Relaxed crystal structures

ZnCoF6 (R-3), relaxed in HSE06:
{"group": "R-3", "cell": {"a": 5.22, "c": 13.374}, "sites": [["Zn", "3a", 0, 0, 0], ["Co", "3b", 0, 0, 0.5], ["F", "18f", 0.0677, 0.3153, 0.5792]]}

PbNiF6 (R-3), relaxed in HSE06:
{"group": "R-3", "cell": {"a": 5.343, "c": 14.107}, "sites": [["Pb", "3a", 0, 0, 0], ["Ni", "3b", 0, 0, 0.5], ["F", "18f", 0.006, 0.3875, 0.2488]]}

ZnMnF6 (R-3), relaxed in HSE06:
{"group": "R-3", "cell": {"a": 5.111, "c": 13.255}, "sites": [["Zn", "3a", 0, 0, 0], ["Mn", "3b", 0, 0, 0.5], ["F", "18f", 0.0228, 0.4088, 0.2451]]}

ZnMnF6 (Fm-3m), relaxed in HSE06:
{"group": "Fm-3m", "cell": {"a": 7.638}, "sites": [["Mn", "4a", 0, 0, 0], ["Zn", "4b", 0.5, 0.5, 0.5], ["F", "24e", 0.2355, 0, 0]]}

CaWF6 (R-3m), relaxed in HSE06:
{"group": "R-3m", "cell": {"a": 5.913, "c": 14.921}, "sites": [["Ca", "3a", 0, 0, 0], ["W", "3b", 0, 0, 0.5], ["F", "18h", 0.1537, 0.8463, 0.5789]]}

CaWF6 (R-3), relaxed in r2SCAN:
{"group": "R-3", "cell": {"a": 5.589, "c": 15.016}, "sites": [["Ca", "3a", 0, 0, 0], ["W", "3b", 0, 0, 0.5], ["F", "18f", 0.0268, 0.4179, 0.2453]]}

NiMnF6 (R-3), relaxed in HSE06:
{"group": "R-3", "cell": {"a": 5.076, "c": 13.152}, "sites": [["Ni", "3a", 0, 0, 0], ["Mn", "3b", 0, 0, 0.5], ["F", "18f", 0.0193, 0.4084, 0.2457]]}
